Relaxed surfaces of ZnLi2F4 (Fd-3m)

Miller indices refer to the conventional cell with roughly a = 8.4 Å. A slab's termination, or an adsorbate's site, needn't be the most stable one. Unless it was free, the lattice is the bulk crystal's, which may come from another functional.

A (310) slab (64 F, 32 Li and 16 Zn atoms), relaxed in r2SCAN:
112
Lattice="8.268 0 0 0 13.0728 0 0 0 24.602" pbc="T T F"
F 2.181 5.47 7.128
F 5.884 5.514 7.126
Li 4.048 5.577 7.245
F 0.213 0.582 7.601
F 4.104 7.437 7.607
F 3.87 0.559 7.757
Li 2.038 0.66 7.788
Li 1.817 7.204 7.799
Zn 6.224 7.216 7.903
F 8.182 7.428 7.862
F 6.026 9.144 8.218
F 2.201 2.52 8.255
Li 4.193 2.224 8.356
F 6.021 2.646 8.417
F 2.042 8.994 8.446
Zn 1.579 4.264 8.466
Zn 4.005 9.124 8.632
Li 0.137 9.161 8.585
Zn 7.238 1.23 8.81
Li 6.171 4.48 8.82
F 4.048 4.606 8.884
F 8.078 10.898 8.989
F 8.106 4.685 9.065
F 4.243 10.962 9.123
Li 6.205 11.041 9.144
Li 4.092 12.885 9.427
F 2.08 0.013 9.647
F 6.138 12.921 9.62
F 6.229 6.471 9.72
F 1.927 6.557 9.651
Li 8.191 6.539 9.832
F 3.978 1.862 10.224
Li 2.027 1.864 10.257
F 0.028 2.013 10.282
Zn 0.969 11.686 10.256
Zn 3.287 5.435 10.435
F 0.047 8.421 10.38
Li 1.995 8.486 10.516
F 3.943 8.495 10.491
F 1.973 3.975 10.59
Li 8.14 3.894 10.891
F 6.175 4.072 10.966
F 6.093 10.498 11.004
F 2.071 10.353 11.084
Li 4.084 10.469 11.115
Zn 5.096 2.612 11.534
F 4.176 12.364 11.512
F 8.134 5.824 11.648
Li 6.175 5.97 11.551
Li 6.152 12.434 11.56
F 8.162 12.448 11.662
Zn 7.169 9.13 11.758
F 4.252 5.943 11.916
Li 8.252 1.261 12.177
F 1.972 1.442 12.162
F 6.24 1.271 12.257
F 2.106 7.879 12.345
F 6.106 7.709 12.44
Li 4.118 7.89 12.425
F 0.118 3.208 12.686
Zn 3.035 0.021 12.845
F 4.028 9.776 12.941
F 4 3.327 12.954
Li 2.018 9.79 13.042
Li 2.041 3.181 13.051
Zn 0.962 6.539 13.068
F 0.042 9.86 13.09
Li 8.218 11.755 13.487
F 6.205 11.871 13.518
F 2.041 5.079 13.636
F 1.959 11.726 13.598
Li 4.006 5.257 13.711
F 6.107 5.176 14.012
Li 6.129 0.665 14.086
F 8.077 0.656 14.111
F 4.181 0.73 14.222
Zn 7.421 3.716 14.167
F 4.162 7.138 14.32
Li 6.161 7.287 14.345
Zn 5.103 10.538 14.347
F 8.112 7.289 14.378
Li 4.057 2.612 14.77
F 2.095 2.68 14.882
F 6.061 2.594 14.951
F 6.214 9.138 14.955
F 2.004 9.303 14.982
Li 8.226 9.339 15.175
F 3.972 4.466 15.537
Li 2.071 11.183 15.458
F 0.109 11.262 15.479
F 3.944 11.326 15.613
F 8.182 4.545 15.718
Li 2.037 4.671 15.782
Zn 3.104 7.921 15.792
Zn 8.139 0.027 15.97
Li 4.271 13.063 16.017
Zn 5.713 4.887 16.136
F 6.176 0.157 16.156
F 1.887 6.505 16.185
Li 0.059 6.927 16.246
F 6.335 6.631 16.347
F 1.892 0.007 16.384
F 4.048 1.723 16.74
Zn 2.09 1.935 16.699
Li 5.951 1.947 16.803
Li 6.172 8.491 16.814
F 8.004 8.592 16.845
F 8.238 1.714 16.995
F 4.347 8.569 17.001
Li 8.182 3.574 17.357
F 1.75 3.637 17.476
F 6.315 3.681 17.474

A (310) slab (64 F, 32 Li and 16 Zn atoms), relaxed in r2SCAN:
112
Lattice="8.268 0 0 0 13.0728 0 0 0 24.602" pbc="T T F"
F 2.078 12.156 6.869
F 1.965 4.944 6.981
Li 3.659 5.32 7.35
F 0.082 1.922 7.401
F 3.913 7.082 7.598
Li 2.442 0.696 7.68
Zn 0.937 3.615 7.829
Li 1.946 7.303 7.823
F 0.157 7.347 7.858
F 4.232 0.74 7.956
Zn 2.62 10.979 8.135
F 2.086 9.191 8.382
F 6.27 9.258 8.362
F 2.36 2.497 8.499
F 6.022 2.863 8.463
Li 8.162 9.038 8.457
Li 4.243 2.442 8.607
Zn 7.175 1.419 8.862
F 4.185 4.573 8.927
Zn 5.119 7.861 8.873
F 0.013 10.968 8.899
F 8.122 4.554 9.09
Li 6.287 11.007 9.064
F 4.269 11.128 9.081
Li 6.162 4.539 9.234
Li 8.212 6.53 9.5
F 2.121 12.949 9.53
F 6.382 12.941 9.611
Li 4.331 13.047 9.612
F 6.177 6.433 9.655
F 2.029 6.613 9.661
F 0.079 1.95 10.339
Li 2.09 1.906 10.337
F 0.102 8.451 10.335
Li 2.099 8.512 10.316
F 4.098 1.837 10.428
Zn 3.102 5.223 10.385
F 4.095 8.517 10.374
Zn 0.876 11.748 10.39
Li 4.182 10.433 10.919
F 2.003 3.808 11.012
Li -0.001 3.894 10.971
F 2.144 10.413 10.971
F 6.223 10.559 10.973
F 6.234 4.008 11.059
F 8.166 5.822 11.484
F 4.287 12.353 11.527
Li 6.198 5.927 11.643
Zn 7.28 9.15 11.723
Li 6.241 12.409 11.692
Zn 5.177 2.599 11.8
F 4.204 5.927 11.765
F 8.204 12.463 11.834
F 1.987 1.36 12.226
F 2.181 7.958 12.234
Li 0.011 1.308 12.32
Li 4.145 7.843 12.282
F 6.315 1.193 12.368
F 6.121 7.791 12.376
F 0.07 3.224 12.837
Zn 1.043 6.552 12.802
F 4.07 9.761 12.768
Zn 3.146 0.001 12.879
Li 2.107 9.814 12.91
Li 2.064 3.224 12.959
F 4.032 3.329 13.118
F 0.153 9.871 13.075
F 2.1 5.143 13.543
Li 4.133 5.257 13.631
F 6.137 5.343 13.59
F 2.089 11.665 13.629
F 6.278 11.811 13.631
Li 0.048 11.791 13.683
F 8.229 0.634 14.228
Zn 7.236 3.928 14.217
F 8.232 7.314 14.174
Zn 5.01 10.475 14.212
Li 6.233 0.639 14.286
F 4.236 0.7 14.267
F 4.213 7.201 14.263
Li 6.224 7.245 14.265
F 6.163 2.538 14.941
F 2.043 2.718 14.948
Li 0.197 9.176 14.99
F 2.248 9.283 14.991
Li 4.078 2.621 15.102
F 6.255 9.274 15.072
Li 2.028 4.612 15.368
F 3.989 4.597 15.512
F 0.135 11.096 15.521
Li 2.153 11.217 15.538
Zn 0.985 1.29 15.729
F 0.051 4.578 15.675
Zn 3.041 7.732 15.74
F 4.147 11.256 15.703
Li 0.109 6.709 15.995
Li 4.028 0.113 16.145
F 1.888 6.288 16.139
F 6.494 6.654 16.103
F 2.136 12.966 16.24
F 6.22 13.033 16.22
Zn 6.754 11.245 16.467
F 0.098 8.411 16.646
F 4.291 1.803 16.744
Li 6.08 1.848 16.779
Zn 5.071 5.536 16.773
Li 6.576 8.455 16.922
F 8.047 2.069 17.004
F 4.216 7.229 17.201
Li 7.793 3.831 17.252
F 6.099 4.207 17.621
F 6.212 10.067 17.733

A (210) slab (48 F, 24 Li and 12 Zn atoms), relaxed in r2SCAN with the first 34 atoms held:
84
Lattice="8.268 0 0 -4.134 9.2439 0 0 0 25.3303" pbc="T T F"
F 4.068 3.668 10.728
Li 2.067 3.698 10.816
F -2.001 8.231 10.846
Li 0 8.32 10.816
F 2.001 8.408 10.787
F 0.066 3.727 10.905
Zn 3.1 6.933 11.279
F 4.2 0.895 11.652
Li 6.201 0.924 11.741
Li 0 5.546 11.741
F -2.001 5.635 11.711
F -0.066 0.954 11.83
F 2.001 5.458 11.77
Zn 5.167 4.16 12.203
F 2.001 2.862 12.636
F -0.066 7.366 12.576
F 6.267 2.684 12.695
Li 0 2.773 12.665
Li -2.067 7.395 12.665
F 4.2 7.425 12.754
Zn 3.1 1.387 13.127
F 0.066 4.592 13.501
Li 0 0 13.59
F 6.267 0.089 13.56
Li 2.067 4.622 13.59
F -2.133 9.155 13.619
F 4.068 4.652 13.678
Zn 1.033 7.857 14.052
F -0.066 1.819 14.425
Li 6.201 1.849 14.514
F 2.133 6.382 14.544
Li 4.134 6.471 14.514
F -2.133 6.56 14.484
F 4.2 1.878 14.603
F 2.309 0.806 6.975
F -0.099 6.781 7.106
Li -1.575 5.674 7.407
Zn -0.993 8.549 7.609
Li 2.151 2.505 7.867
F 0.261 3.393 7.859
F -2.438 7.248 7.876
F 2.341 7.652 8.015
F 3.953 2.941 8.101
Li 4.123 7.687 8.338
Zn 1.178 6.232 8.509
F -2.103 4.741 8.868
F 8.191 0.135 8.974
Li 4.131 4.475 9.029
F 0.147 9.191 9.003
Li 6.267 0.034 9.058
F 2.245 4.821 9.058
Zn -0.902 3.217 9.305
Li 4.165 1.928 9.645
F 6.176 1.821 9.829
F 2.136 1.99 9.811
F 4.247 6.484 9.82
F -0.116 6.522 9.919
Li -2.101 6.424 9.973
Zn 1.104 0.532 10.403
Zn -1.114 5.028 14.913
F 4.172 8.241 15.416
F 6.139 3.55 15.503
F 2.07 3.779 15.472
Li -2.117 8.369 15.521
F -0.045 8.434 15.506
Li 4.07 3.636 15.636
Zn 0.962 2.282 15.99
Li 2.067 5.549 16.234
F 2.088 0.825 16.348
Li 3.964 1.059 16.316
F 3.996 5.524 16.329
F 0.05 5.402 16.434
F 6.241 0.826 16.59
Li -0.005 7.245 16.904
Zn 3.073 8.494 16.985
F 4.248 2.621 17.18
F -1.755 7.336 17.158
Li 6.041 2.664 17.263
F 1.746 7.128 17.264
F -0.195 2.778 17.437
Zn 5.112 6.193 17.751
Li -0.447 4.464 17.926
F 6.115 4.704 18.348
F 4.103 7.693 18.398
